Relaxed structures from a DFT study of these cases:
- an O vacancy with added 2 H near the interface of amorphous SiO2 on amorphous InGaZnO4 (model 2)
- an O vacancy near the interface of amorphous SiO2 on amorphous InGaZnO4 (model 2)

They can include metastable forms and reference structures, such as a clean host or a free molecule. Learned potentials proposed many of the starting structures, and made any amorphous part.

A periodic cell (Ga20H2In20O149Si35Zn20, charge +2), relaxed in r2SCAN:
246
Lattice="11 0 0 0 11 0 0 0 26.7144" pbc="T T T"
In 10.962 9.016 0.016
In 8.394 5.838 0.115
O 3.457 9.034 0.091
Zn 9.008 1.157 0.233
O 6.978 1.48 0.169
Zn 10.719 3.516 0.603
O 7.213 3.981 0.566
O 6.642 6.92 0.739
Zn 5.854 0.181 0.898
O 6.736 9.483 0.901
O 9.715 10.522 0.975
Ga 2.521 10.48 1.079
Zn 2.645 7.526 1.198
O 9.697 7.767 1.241
Zn 2.362 2.515 1.709
O 3.924 6.217 1.722
O 4.215 0.011 1.765
O 9.564 2.402 1.833
O 1.442 9.13 1.819
O 1.033 4.047 2.009
O 1.615 0.812 2.15
O 9.077 5.323 2.107
In 8.457 9.204 2.213
Zn 10.7 6.577 2.344
Zn 10.569 0.678 2.421
In 7.887 3.44 2.564
In 5.698 6.643 2.599
O 3.479 3.259 3.044
O 1.465 6.801 2.993
In 2.808 5.198 3.186
O 6.623 1.99 3.37
O 7.456 7.628 3.443
Ga 4.581 10.232 3.424
O 8.968 10.761 3.528
Ga 1.686 8.562 3.629
In 0.03 3.531 3.743
O 6.751 5.057 3.663
O 3.588 8.707 3.72
Ga 8.489 5.983 3.83
O 6.372 10.166 3.79
Zn 4.839 2.356 4.02
Zn 1.941 0.787 4.215
O 0.181 1.584 4.279
Ga 7.415 0.633 4.358
O 9.148 4.057 4.404
O 10.046 6.766 4.428
O 3.877 0.582 4.474
O 4.434 6.2 4.47
O 0.973 9.965 4.641
Zn 10.111 0.047 5.143
O 1.54 4.583 5.09
Zn 6.904 8.659 5.108
Ga 5.755 5.111 5.345
Ga 3.764 7.654 5.498
O 8.623 1.292 5.638
O 4.612 3.587 5.636
O 1.864 7.739 5.59
In 0.305 6.301 6.026
O 5.04 8.967 6.017
Ga 2.788 3.54 6.096
O 6.696 6.739 6.14
O 8.315 9.55 6.115
O 6.151 0.964 6.301
O 2.406 1.721 6.304
In 9.002 3.204 6.369
In 4.3 0.04 6.492
O 7.057 4.231 6.463
Ga 1.152 9.444 6.473
O 10.99 10.903 6.947
O 9.598 5.304 7.073
O 4.054 6.609 7.151
Zn 7.831 0.365 7.259
Zn 6.117 2.69 7.272
O 10.864 2.958 7.341
Ga 7.799 5.817 7.309
O 2.721 9.865 7.336
Ga 0.886 1.442 7.377
O 10.939 8.27 7.45
Zn 5.628 7.741 7.517
Ga 9.148 8.855 7.546
O 2.834 3.978 7.889
O 8.047 2.259 8.16
O 1.148 6.059 8.181
Ga 3.01 5.773 8.369
O 8.345 7.415 8.389
Zn 10.944 4.513 8.462
O 4.475 0.585 8.626
Zn 3.355 2.331 8.833
O 8.468 10.149 8.771
O 1.62 1.431 9.073
O 5.402 3.06 9.071
O 7.181 5.351 9.072
O 5.518 8.717 9.103
Ga 0.74 7.751 9.19
In 3.64 9.682 9.204
O 2.665 7.724 9.655
Ga 8.668 2.723 9.806
Ga 8.768 6.191 9.825
Ga 5.751 4.642 9.939
Zn 9.972 10.647 9.925
O 9.574 4.413 10.03
O 3.975 5.408 10.041
O 0.534 9.492 9.998
In 7.212 9.008 10.222
O 10.018 1.559 10.282
O 10.511 6.9 10.303
In 5.43 1.321 10.393
Ga 0.762 2.108 10.534
O 3.637 2.371 10.949
O 1.278 3.881 10.903
O 7.414 2.209 11.133
O 3.568 10.573 11.133
Ga 3.601 7.128 11.23
O 7.997 7.195 11.195
Ga 3.123 4.159 11.393
O 6.239 10.606 11.362
Zn 0.035 5.252 11.459
O 8.891 9.822 11.494
In 1.581 10.059 11.691
O 6.043 4.766 11.753
O 5.282 7.745 11.86
O 1.113 1.112 12.021
O 2.778 5.817 12.312
In 9.699 8.064 12.339
In 7.847 0.479 12.398
O 2.745 8.378 12.444
In 4.585 9.568 12.71
Zn 6.918 3.408 12.814
In 6.794 6.444 12.792
O 10.797 6.411 12.947
In 2.82 1.692 13.012
O 3.727 3.559 13.126
O 0.351 9.264 13.337
Zn 1.463 7.191 13.379
O 6.284 1.745 13.526
O 8.067 4.788 13.716
O 8.129 7.779 13.822
O 2.481 10.746 13.845
O 9.108 0.891 13.905
H 10.016 2.577 14.124
In 3.63 5.254 14.218
O 5.507 10.438 14.295
O 10.297 3.438 14.503
O 5.422 6.335 14.465
Si 1.171 10.065 14.542
Si 5.642 0.953 14.799
O 1.895 2.775 14.853
H 0.942 3 14.991
Si 8.95 4.282 15.025
O 4.137 1.625 15.106
O 2.262 6.541 15.137
Si 9.57 0.123 15.244
O 0.191 0.117 15.255
Si 8.218 8.212 15.387
O 8.937 9.643 15.381
O 7.924 3.169 15.646
O 4.129 8.279 15.699
O 1.593 8.998 15.674
Si 5.396 7.284 15.816
Si 3.113 2.574 15.935
O 6.706 8.172 15.98
Si 2.612 7.836 16.093
O 6.479 1.108 16.177
O 3.835 4.058 16.163
O 9.042 7.211 16.335
O 9.109 0.951 16.543
Si 7.823 1.903 16.649
Si 9.235 5.741 16.997
O 5.11 6.221 17.007
O 2.564 1.994 17.279
Si 4.573 4.784 17.494
O 2.551 7.555 17.656
O 7.985 5.162 17.881
O 5.756 3.844 17.977
O 10.404 5.979 18.112
O 7.852 2.458 18.158
O 0.465 0.762 18.347
Si 1.73 1.754 18.643
Si 7.261 3.894 18.599
O 3.49 4.88 18.652
O 1.202 3.165 19.206
Si 2.443 7.896 19.24
O 9.749 9.719 19.263
O 2.876 9.418 19.524
Si 10.683 0.027 19.575
O 2.797 1.055 19.633
Si 10.7 6.465 19.655
O 0.946 7.492 19.655
O 3.441 7.002 20.122
O 7.301 3.99 20.195
Si 3.64 5.413 20.199
O 9.751 1.097 20.368
O 9.532 7.352 20.369
Si 2.473 10.687 20.45
O 0.002 5.109 20.507
Si 1.103 3.922 20.645
Si 9.165 8.92 20.601
O 0.876 10.608 20.606
O 5.104 5.201 20.767
O 2.518 4.62 21.027
O 7.579 8.992 20.971
Si 6.371 4.474 21.436
O 0.842 2.766 21.742
Si 9.273 0.526 21.818
O 9.726 9.914 21.819
O 7.653 0.486 21.906
O 3.159 10.78 21.882
Si 7.112 9.963 22.218
O 5.804 3.205 22.26
O 7.17 5.509 22.347
O 5.518 9.845 22.28
O 9.944 1.427 22.974
Si 4.312 10.641 22.991
Si 0.359 2.201 23.175
O 9.51 4.968 23.411
O 8.757 7.393 23.376
O 4.896 1.056 23.509
Si 8.168 5.884 23.561
Si 5.284 2.611 23.651
O 7.723 9.694 23.704
O 1.318 1.191 24.029
O 3.916 3.34 24.196
O 0.375 3.447 24.188
O 0.871 5.968 24.274
O 3.719 9.842 24.258
Si 8.793 8.668 24.375
Si 10.694 4.865 24.483
O 6.44 2.868 24.771
O 3.171 7.289 24.795
O 10.23 9.195 24.816
O 7.5 5.662 24.985
Si 3.923 8.639 25.31
Si 1.994 6.334 25.381
O 5.52 8.367 25.419
Si 1.164 1.246 25.655
Si 3.427 3.502 25.724
O 8.099 8.2 25.798
O 2.686 4.923 25.927
O 10.183 4.886 26.047
O 10.758 1.829 26.212
O 2.358 2.322 26.258
O 1.473 10.781 26.266
Si 6.348 2.943 26.391
Si 6.662 8.258 26.529
O 1.255 7.126 26.59
O 4.729 3.179 26.689

A periodic cell (Ga20H2In20O149Si35Zn20, charge +2), relaxed in r2SCAN:
246
Lattice="11 0 0 0 11 0 0 0 26.7144" pbc="T T T"
In 10.99 9.035 0.006
In 8.438 5.826 0.09
O 3.522 9.037 0.137
Zn 9.021 1.165 0.21
O 6.99 1.479 0.165
O 7.244 3.984 0.531
Zn 10.745 3.512 0.574
O 6.732 6.931 0.735
Zn 5.871 0.18 0.912
O 6.768 9.493 0.882
O 9.736 10.538 0.955
Ga 2.542 10.506 1.071
Zn 2.655 7.551 1.204
O 9.722 7.784 1.223
Zn 2.37 2.54 1.692
O 3.949 6.234 1.68
O 4.218 0.059 1.763
O 9.569 2.422 1.799
O 1.432 9.168 1.79
O 1.039 4.08 1.983
O 1.614 0.841 2.128
O 9.098 5.335 2.088
In 8.486 9.218 2.198
Zn 10.719 6.574 2.308
Zn 10.573 0.707 2.397
In 7.894 3.459 2.542
In 5.715 6.676 2.556
O 3.478 3.292 3.024
O 1.478 6.833 2.955
In 2.821 5.232 3.154
O 6.609 2.023 3.335
O 7.461 7.662 3.426
Ga 4.556 10.273 3.428
O 8.955 10.799 3.495
O 6.748 5.09 3.619
Ga 1.638 8.602 3.603
In 0.03 3.578 3.717
O 3.541 8.757 3.691
Ga 8.491 6.012 3.797
O 6.352 10.201 3.753
Zn 4.831 2.388 4.005
Zn 1.918 0.824 4.189
Ga 7.399 0.661 4.317
O 0.17 1.631 4.256
O 9.144 4.086 4.375
O 4.416 6.252 4.418
O 10.047 6.796 4.397
O 3.843 0.631 4.46
O 0.927 10.012 4.605
Zn 10.088 0.104 5.116
O 1.52 4.628 5.067
Zn 6.87 8.7 5.081
Ga 5.732 5.16 5.288
Ga 3.722 7.716 5.44
O 8.592 1.333 5.601
O 4.589 3.64 5.611
O 1.805 7.792 5.552
In 0.279 6.332 6.012
O 4.999 9.034 5.966
Ga 2.764 3.593 6.081
O 6.636 6.783 6.093
O 8.277 9.611 6.082
O 6.108 1.017 6.254
O 2.387 1.777 6.321
In 8.987 3.236 6.339
O 7.05 4.275 6.386
Ga 1.108 9.486 6.438
In 4.255 0.11 6.486
O 10.956 10.95 6.919
O 9.566 5.329 7.038
O 3.964 6.697 7.074
Zn 7.771 0.414 7.217
Zn 6.077 2.758 7.196
Ga 7.756 5.856 7.242
O 10.836 2.979 7.345
O 2.668 9.93 7.299
Ga 0.866 1.466 7.387
Zn 5.559 7.78 7.466
O 10.894 8.342 7.457
Ga 9.099 8.921 7.521
O 2.791 4.072 7.861
O 7.997 2.292 8.111
O 1.078 6.113 8.187
Ga 2.962 5.873 8.332
O 8.305 7.448 8.293
Zn 10.905 4.546 8.432
O 4.404 0.679 8.605
Zn 3.284 2.457 8.832
O 8.364 10.186 8.75
O 5.434 3.161 8.986
O 7.075 5.429 8.999
O 5.415 8.781 9.031
O 1.593 1.424 9.098
Ga 0.633 7.817 9.19
In 3.558 9.769 9.175
O 2.508 7.856 9.644
Ga 8.626 6.248 9.746
Ga 8.575 2.752 9.765
Ga 5.621 4.744 9.887
O 4.021 5.712 9.912
O 9.435 4.464 9.992
Zn 9.777 10.702 9.998
O 9.937 1.601 10.188
In 7.054 9.131 10.181
O 0.263 9.473 10.153
In 5.368 1.477 10.333
O 10.381 6.931 10.288
Ga 0.671 2.074 10.521
O 3.698 2.654 10.808
O 1.102 3.874 10.822
O 7.849 7.278 11.096
O 3.36 10.597 11.075
O 7.384 2.23 11.155
Ga 3.496 7.161 11.163
Zn 10.844 5.222 11.327
O 6.039 10.727 11.276
O 8.669 9.863 11.541
Ga 2.812 3.987 11.603
O 6.076 4.843 11.735
In 1.451 10.11 11.718
O 5.12 7.969 11.805
O 0.841 1.13 12.085
In 9.633 8.068 12.18
O 2.882 5.743 12.303
O 2.586 8.332 12.437
In 7.554 0.431 12.518
In 6.506 6.673 12.627
Zn 6.979 3.475 12.69
In 4.333 9.748 12.716
O 10.642 6.291 12.897
Zn 1.376 7.035 13.315
O 0.212 9.113 13.336
O 2.804 3.38 13.359
H 9.132 5.31 13.447
O 6.302 1.975 13.639
O 8.109 7.57 13.714
O 8.515 4.644 13.845
In 1.462 1.829 13.9
O 2.275 10.701 13.863
O 8.916 0.667 14.004
H 9.8 2.107 14.064
O 5.627 10.574 14.088
O 10.373 2.888 14.325
In 3.502 5.05 14.3
O 5.341 6.185 14.385
Si 1.05 9.867 14.538
Si 5.624 1.041 14.798
O 2.187 6.446 15.128
O 0.093 0 15.195
O 4.141 1.543 15.22
Si 9.342 3.921 15.164
Si 8.213 7.951 15.293
Si 9.466 10.878 15.294
O 9.017 9.335 15.392
O 4.089 8.193 15.554
O 1.754 2.594 15.729
O 8.164 2.979 15.738
Si 5.359 7.193 15.702
O 1.5 8.863 15.697
O 6.686 8.07 15.816
Si 2.592 7.742 16.054
O 6.492 1.054 16.172
Si 3.25 2.452 16.219
O 3.999 3.983 16.195
O 8.953 6.829 16.17
O 9.048 0.632 16.65
Si 7.858 1.713 16.726
Si 9.475 5.553 17.023
O 5.165 6.209 16.96
Si 4.708 4.76 17.496
O 2.659 7.54 17.627
O 3.229 1.932 17.72
O 5.948 3.898 17.975
O 8.336 4.888 17.958
O 10.599 6.101 18.05
O 7.852 2.257 18.234
O 0.786 0.767 18.39
Si 7.412 3.753 18.657
O 3.628 4.877 18.653
Si 2.042 1.755 18.814
O 1.415 3.181 19.236
Si 2.593 7.928 19.206
O 9.876 9.765 19.199
Si 10.872 0.03 19.537
O 3.012 9.46 19.469
Si 10.852 6.524 19.63
O 1.108 7.531 19.67
O 2.893 1.079 20.01
O 3.617 7.047 20.069
O 7.417 3.893 20.244
Si 3.781 5.455 20.179
O 9.947 1.124 20.312
O 9.662 7.401 20.313
O 0.124 5.14 20.441
Si 9.276 8.97 20.538
Si 1.248 3.98 20.642
O 0.964 10.476 20.608
Si 2.561 10.594 20.552
O 5.256 5.23 20.709
O 7.685 9.033 20.904
O 2.641 4.719 21.038
Si 6.472 4.475 21.433
Si 9.391 0.57 21.746
O 7.768 0.53 21.81
O 0.953 2.856 21.76
O 9.812 9.952 21.772
O 3.172 10.475 22.009
Si 7.229 10.011 22.157
O 5.836 3.258 22.268
O 7.271 5.532 22.311
O 5.637 9.884 22.264
O 10.031 1.479 22.912
Si 4.409 10.606 23.019
Si 0.44 2.249 23.162
O 4.891 1.096 23.398
O 9.585 4.997 23.391
O 8.824 7.428 23.352
Si 8.247 5.917 23.538
Si 5.295 2.63 23.632
O 7.831 9.754 23.65
O 1.379 1.22 24.013
O 3.934 3.356 24.191
O 0.433 3.469 24.204
O 0.925 5.998 24.258
Si 8.864 8.708 24.345
O 3.91 9.913 24.379
Si 10.756 4.892 24.475
O 6.451 2.848 24.76
O 3.192 7.348 24.787
O 10.303 9.221 24.792
O 7.563 5.688 24.952
Si 2.034 6.371 25.374
O 5.569 8.284 25.433
Si 3.994 8.644 25.358
Si 1.204 1.263 25.637
Si 3.453 3.531 25.72
O 8.155 8.252 25.763
O 2.732 4.962 25.915
O 10.236 4.909 26.035
O 10.786 1.825 26.189
O 1.531 10.8 26.239
O 2.376 2.359 26.255
Si 6.366 2.939 26.378
Si 6.733 8.262 26.517
O 1.282 7.149 26.58
O 4.754 3.198 26.682

A periodic cell (Ga20H2In20O149Si35Zn20, charge +2), relaxed in r2SCAN:
246
Lattice="11 0 0 0 11 0 0 0 26.7144" pbc="T T T"
In 10.992 9.038 0.034
In 8.414 5.785 0.068
O 3.53 9.041 0.145
Zn 9.032 1.173 0.232
O 7.002 1.457 0.179
O 7.26 3.957 0.536
Zn 10.758 3.516 0.582
O 6.726 6.899 0.738
Zn 5.885 0.151 0.921
O 6.794 9.471 0.886
O 9.745 10.553 0.984
Ga 2.55 10.508 1.088
Zn 2.66 7.56 1.216
O 9.736 7.818 1.275
Zn 2.377 2.545 1.704
O 3.954 6.245 1.695
O 4.231 0.053 1.773
O 9.588 2.439 1.824
O 1.441 9.169 1.802
O 1.05 4.09 1.988
O 1.626 0.845 2.147
O 9.096 5.346 2.096
In 8.491 9.24 2.236
Zn 10.72 6.568 2.311
Zn 10.579 0.716 2.426
In 7.908 3.466 2.569
In 5.725 6.674 2.572
O 3.475 3.303 3.043
O 1.47 6.835 2.973
In 2.823 5.244 3.164
O 6.623 2.042 3.365
O 7.466 7.667 3.444
Ga 4.565 10.272 3.44
O 8.945 10.825 3.529
O 6.764 5.096 3.639
Ga 1.618 8.604 3.618
In 0.033 3.582 3.717
O 3.524 8.768 3.706
Ga 8.504 6.022 3.82
O 6.364 10.214 3.756
Zn 4.841 2.405 4.004
Zn 1.925 0.827 4.212
O 0.179 1.641 4.274
Ga 7.386 0.687 4.383
O 9.167 4.104 4.416
O 4.434 6.26 4.425
O 3.856 0.644 4.462
O 10.044 6.799 4.461
O 0.919 10.014 4.621
Zn 10.089 0.106 5.135
O 1.521 4.635 5.077
Zn 6.893 8.713 5.092
Ga 5.754 5.176 5.312
Ga 3.715 7.73 5.43
O 8.627 1.365 5.641
O 4.608 3.649 5.625
O 1.788 7.79 5.579
O 5.011 9.043 5.945
Ga 2.775 3.6 6.066
In 0.278 6.304 6.067
O 6.658 6.792 6.13
O 8.3 9.61 6.11
O 6.152 1.01 6.223
O 2.377 1.796 6.309
In 9.031 3.263 6.4
O 7.076 4.293 6.403
In 4.291 0.109 6.47
Ga 1.103 9.484 6.459
O 10.963 10.961 6.933
O 3.969 6.713 7.049
Zn 7.813 0.431 7.247
Zn 6.099 2.761 7.185
O 9.594 5.321 7.168
Ga 7.776 5.866 7.294
O 2.681 9.955 7.269
Ga 0.869 1.479 7.386
O 10.851 3.002 7.477
Zn 5.556 7.803 7.455
O 10.904 8.375 7.544
Ga 9.091 8.912 7.565
O 2.78 4.084 7.849
O 7.984 2.311 8.135
O 1.097 6.122 8.227
Ga 2.972 5.878 8.293
O 8.31 7.444 8.352
O 4.419 0.729 8.566
Zn 10.968 4.547 8.634
Zn 3.282 2.473 8.801
O 8.347 10.19 8.775
O 5.414 3.192 8.956
O 7.154 5.37 9.045
O 5.387 8.837 8.992
O 1.619 1.371 9.092
In 3.541 9.84 9.154
Ga 0.613 7.784 9.256
O 2.476 7.963 9.654
Ga 8.531 2.76 9.802
O 4.069 5.814 9.838
Ga 8.682 6.214 9.819
Ga 5.62 4.763 9.865
Zn 9.712 10.718 10.065
O 9.912 1.602 10.158
In 7.002 9.132 10.19
In 5.324 1.532 10.337
O 9.384 4.414 10.266
O 10.397 6.882 10.353
O 0.116 9.391 10.392
Ga 0.658 2.051 10.468
O 3.669 2.755 10.773
O 1.006 3.866 10.824
O 3.355 10.716 11.034
Ga 3.545 7.224 11.086
O 7.87 7.311 11.102
O 7.325 2.252 11.163
O 5.989 10.772 11.256
Ga 2.727 4.031 11.592
O 8.572 9.882 11.568
O 6.02 4.877 11.71
O 5.181 8.063 11.711
In 1.489 10.181 11.739
Zn 10.54 4.564 11.943
In 9.726 8.162 12.01
O 0.775 1.149 12.055
O 2.897 5.808 12.243
O 2.716 8.43 12.378
In 7.477 0.474 12.527
In 6.466 6.71 12.557
Zn 6.927 3.526 12.696
In 4.369 9.855 12.662
O 10.786 6.307 12.936
O 2.675 3.441 13.348
Zn 1.558 7.181 13.266
O 0.302 9.004 13.363
O 6.182 2.039 13.584
O 8.214 7.234 13.716
O 10.546 3.544 13.813
H 10.474 6.185 13.843
O 2.246 10.746 13.81
In 1.158 1.997 13.86
H 8.283 5.579 13.908
O 8.805 0.595 13.995
O 8.225 4.591 13.986
O 5.641 10.623 14.091
In 3.469 5.068 14.272
O 5.294 6.213 14.316
Si 1.071 9.904 14.533
Si 5.593 1.108 14.781
Si 9.47 3.938 14.998
O 0.031 0.009 15.109
O 2.193 6.534 15.088
O 4.093 1.53 15.212
Si 8.255 7.845 15.238
O 9.076 9.205 15.167
Si 9.406 10.784 15.212
O 4.129 8.213 15.595
O 1.647 2.556 15.715
O 8.705 2.719 15.692
Si 5.366 7.171 15.665
O 6.721 8.018 15.718
O 1.566 8.969 15.74
O 6.522 1.248 16.098
Si 2.616 7.797 16.064
Si 3.159 2.43 16.168
O 3.917 3.972 16.153
O 9.014 6.832 16.21
O 8.923 0.321 16.654
Si 7.987 1.631 16.665
O 5.191 6.145 16.893
Si 9.506 5.489 16.983
Si 4.704 4.704 17.442
O 2.659 7.513 17.623
O 3.161 1.923 17.675
O 8.305 4.832 17.844
O 5.941 3.813 17.887
O 10.591 6.004 18.076
O 7.929 2.225 18.153
O 0.749 0.734 18.388
Si 7.41 3.694 18.574
O 3.656 4.845 18.627
Si 2.008 1.725 18.795
O 1.387 3.147 19.238
Si 2.587 7.89 19.206
O 9.871 9.719 19.224
O 3.009 9.419 19.475
Si 10.859 10.99 19.549
Si 10.848 6.473 19.64
O 1.099 7.491 19.655
O 2.888 1.045 19.969
O 3.611 7.002 20.06
O 7.399 3.842 20.164
Si 3.799 5.412 20.156
O 9.938 1.082 20.333
O 9.663 7.355 20.327
O 0.14 5.111 20.479
Si 2.563 10.57 20.541
Si 1.258 3.941 20.649
Si 9.28 8.924 20.564
O 0.966 10.45 20.612
O 5.273 5.2 20.693
O 7.691 8.99 20.936
O 2.668 4.661 21.015
Si 6.499 4.434 21.388
O 7.778 0.488 21.849
Si 9.401 0.528 21.772
O 0.973 2.819 21.771
O 9.821 9.909 21.797
O 3.185 10.474 21.996
O 7.332 5.482 22.249
Si 7.234 9.97 22.186
O 5.872 3.236 22.261
O 5.641 9.852 22.284
O 10.046 1.447 22.929
Si 4.413 10.593 23.018
Si 0.453 2.224 23.175
O 4.9 1.083 23.39
O 9.612 4.965 23.385
O 8.84 7.388 23.354
Si 8.263 5.872 23.511
Si 5.316 2.614 23.626
O 7.831 9.703 23.68
O 1.391 1.199 24.032
O 3.959 3.345 24.192
O 0.453 3.45 24.213
O 0.94 5.983 24.273
Si 8.874 8.658 24.361
O 3.905 9.904 24.378
Si 10.773 4.874 24.479
O 6.467 2.813 24.764
O 3.203 7.34 24.808
O 10.305 9.186 24.818
O 7.556 5.631 24.914
Si 2.046 6.36 25.392
O 5.58 8.29 25.445
Si 4.002 8.643 25.368
Si 1.214 1.258 25.654
Si 3.472 3.518 25.721
O 8.168 8.174 25.775
O 2.751 4.949 25.922
O 10.234 4.9 26.034
O 10.798 1.827 26.207
O 2.392 2.35 26.262
O 1.531 10.795 26.261
Si 6.379 2.913 26.382
Si 6.744 8.236 26.529
O 1.289 7.132 26.599
O 4.77 3.183 26.686

A periodic cell (Ga20H2In20O149Si35Zn20, charge +2), relaxed in r2SCAN:
246
Lattice="11 0 0 0 11 0 0 0 26.7144" pbc="T T T"
In 10.981 9.018 0.031
In 8.421 5.786 0.098
O 3.503 9.026 0.134
Zn 9.026 1.148 0.234
O 6.995 1.444 0.166
O 7.254 3.946 0.536
Zn 10.744 3.496 0.589
O 6.726 6.899 0.747
Zn 5.878 0.156 0.937
O 6.769 9.463 0.904
O 9.736 10.524 0.987
Ga 2.536 10.489 1.087
Zn 2.646 7.537 1.214
O 9.717 7.776 1.255
Zn 2.369 2.527 1.702
O 3.951 6.236 1.697
O 4.221 0.026 1.776
O 9.571 2.407 1.818
O 1.431 9.147 1.807
O 1.039 4.062 1.991
O 1.617 0.828 2.141
O 9.092 5.316 2.109
In 8.479 9.209 2.238
Zn 10.708 6.557 2.334
Zn 10.565 0.692 2.435
In 7.896 3.438 2.571
In 5.723 6.655 2.583
O 3.501 3.296 3
O 1.472 6.815 2.971
In 2.829 5.225 3.171
O 6.612 2.003 3.358
Ga 4.558 10.255 3.447
O 7.467 7.641 3.459
O 8.939 10.788 3.536
O 6.756 5.068 3.649
Ga 1.62 8.58 3.629
In 0.033 3.561 3.728
O 3.521 8.753 3.728
Ga 8.495 5.986 3.835
O 6.353 10.181 3.778
Zn 4.832 2.389 4.007
Zn 1.915 0.797 4.212
O 0.173 1.614 4.273
Ga 7.375 0.657 4.391
O 9.156 4.066 4.414
O 4.435 6.247 4.428
O 10.05 6.761 4.448
O 3.844 0.628 4.465
O 0.911 9.99 4.63
Zn 10.087 0.079 5.146
O 1.525 4.604 5.078
Zn 6.888 8.684 5.117
Ga 5.741 5.148 5.327
Ga 3.719 7.713 5.449
O 8.618 1.323 5.644
O 4.589 3.629 5.616
O 1.784 7.768 5.583
O 5.014 9.018 5.987
Ga 2.77 3.581 6.097
In 0.281 6.276 6.064
O 6.657 6.756 6.146
O 8.297 9.574 6.142
O 6.146 0.981 6.235
O 2.386 1.77 6.339
In 9.022 3.221 6.396
O 7.059 4.248 6.418
In 4.273 0.1 6.48
Ga 1.095 9.459 6.473
O 10.964 10.942 6.946
O 3.975 6.677 7.048
O 9.584 5.285 7.134
Zn 6.108 2.714 7.226
Zn 7.806 0.377 7.263
Ga 7.766 5.817 7.309
O 2.675 9.928 7.28
Ga 0.878 1.451 7.416
O 10.851 2.968 7.458
Zn 5.559 7.765 7.489
O 10.907 8.362 7.576
Ga 9.086 8.875 7.604
O 2.787 4.07 7.873
O 8.004 2.259 8.135
O 1.086 6.087 8.196
Ga 2.969 5.881 8.315
O 8.319 7.39 8.367
O 4.42 0.669 8.58
Zn 10.948 4.522 8.594
Zn 3.294 2.459 8.83
O 8.336 10.133 8.82
O 5.403 3.123 8.989
O 1.615 1.368 9.13
O 7.158 5.324 9.066
O 5.392 8.724 9.081
In 3.559 9.769 9.155
Ga 0.654 7.747 9.264
O 2.526 7.871 9.609
Ga 8.544 2.713 9.802
O 4.095 5.77 9.828
Ga 8.702 6.184 9.818
Ga 5.628 4.704 9.891
Zn 9.734 10.677 10.062
O 9.926 1.567 10.221
O 9.423 4.383 10.181
In 6.992 9.037 10.309
In 5.281 1.44 10.384
O 10.444 6.838 10.354
O 0.173 9.371 10.442
Ga 0.669 2.045 10.522
O 3.653 2.702 10.817
O 1.02 3.854 10.883
O 3.449 10.677 11.034
O 7.319 2.219 11.141
Ga 3.697 7.168 11.092
O 7.966 7.235 11.168
O 6.031 10.721 11.328
Ga 2.749 4.009 11.627
O 8.612 9.873 11.588
O 5.931 4.836 11.73
Zn 10.535 4.714 11.835
O 5.339 7.936 11.844
In 1.576 10.204 11.759
In 9.799 8.182 12.012
O 0.85 1.169 12.132
O 2.952 5.789 12.248
O 2.781 8.383 12.283
In 7.559 0.49 12.515
Zn 6.9 3.483 12.675
In 6.727 6.514 12.716
In 4.441 9.764 12.707
O 10.83 6.367 12.92
Zn 1.618 7.194 13.224
O 2.633 3.482 13.405
O 0.359 9.015 13.41
O 6.216 1.957 13.577
O 8.043 4.823 13.654
O 10.39 3.72 13.793
H 10.483 6.22 13.81
O 8.334 7.62 13.767
O 2.45 10.574 13.796
O 8.981 0.78 13.906
In 0.969 2.215 13.875
O 5.689 10.551 14.173
In 3.521 5.112 14.254
O 5.339 6.24 14.383
Si 1.189 9.912 14.529
Si 9.121 4.203 14.72
Si 5.637 1.054 14.801
O 0.187 0.1 15.034
O 2.227 6.582 15.075
Si 9.557 0.061 15.191
O 4.157 1.547 15.239
Si 8.229 8.186 15.241
O 8.999 9.553 15.432
O 8.358 3.07 15.561
O 4.147 8.257 15.639
O 1.638 2.536 15.724
Si 5.371 7.199 15.715
O 6.747 8.024 15.83
O 1.558 9 15.811
O 6.611 1.187 16.108
Si 3.162 2.432 16.14
Si 2.628 7.825 16.078
O 3.882 4.001 16.153
O 9.152 7.268 16.402
O 9.212 0.818 16.566
Si 7.994 1.869 16.592
Si 9.416 5.572 16.927
O 5.148 6.186 16.95
H 9.61 7.868 17.021
Si 4.631 4.738 17.453
O 2.65 7.494 17.633
O 3.159 1.928 17.655
O 8.139 5.086 17.787
O 5.869 3.851 17.914
O 10.53 6.02 18.03
O 7.979 2.451 18.089
O 0.753 0.699 18.359
Si 7.355 3.859 18.552
O 3.588 4.86 18.644
Si 2.003 1.707 18.762
O 1.36 3.119 19.214
Si 2.559 7.877 19.211
O 9.866 9.683 19.177
O 2.981 9.405 19.476
Si 10.851 10.972 19.517
Si 10.815 6.447 19.622
O 1.056 7.47 19.624
O 2.876 1.033 19.945
O 7.396 3.985 20.142
O 3.553 6.995 20.103
Si 3.74 5.404 20.181
O 9.908 1.053 20.285
O 9.619 7.333 20.283
O 0.088 5.07 20.425
Si 9.254 8.907 20.536
Si 2.545 10.568 20.535
Si 1.214 3.903 20.626
O 0.946 10.443 20.598
O 5.207 5.19 20.731
O 7.666 8.974 20.902
O 2.603 4.645 21.023
Si 6.473 4.47 21.402
Si 9.373 0.511 21.732
O 0.923 2.783 21.744
O 7.752 0.47 21.794
O 9.802 9.892 21.753
O 3.167 10.485 21.99
O 5.905 3.22 22.245
Si 7.209 9.957 22.157
O 7.275 5.521 22.287
O 5.617 9.832 22.257
O 10.013 1.418 22.897
Si 4.404 10.585 23.008
Si 0.416 2.197 23.16
O 4.918 1.07 23.37
O 9.578 4.973 23.385
O 8.824 7.401 23.357
Si 8.239 5.891 23.534
Si 5.332 2.603 23.611
O 7.821 9.713 23.646
O 1.358 1.18 24.017
O 3.968 3.33 24.169
O 0.409 3.433 24.182
O 0.922 5.96 24.264
Si 8.854 8.677 24.359
O 3.9 9.893 24.366
Si 10.746 4.859 24.474
O 6.477 2.811 24.753
O 3.184 7.333 24.787
O 10.289 9.199 24.813
O 7.552 5.657 24.946
Si 2.035 6.344 25.377
Si 3.983 8.631 25.36
O 5.56 8.276 25.452
Si 1.201 1.242 25.645
Si 3.47 3.501 25.698
O 8.143 8.216 25.771
O 2.751 4.934 25.894
O 10.221 4.876 26.031
O 10.787 1.813 26.198
O 2.385 2.336 26.234
O 1.521 10.781 26.255
Si 6.379 2.904 26.374
Si 6.725 8.236 26.537
O 1.28 7.115 26.587
O 4.766 3.166 26.663
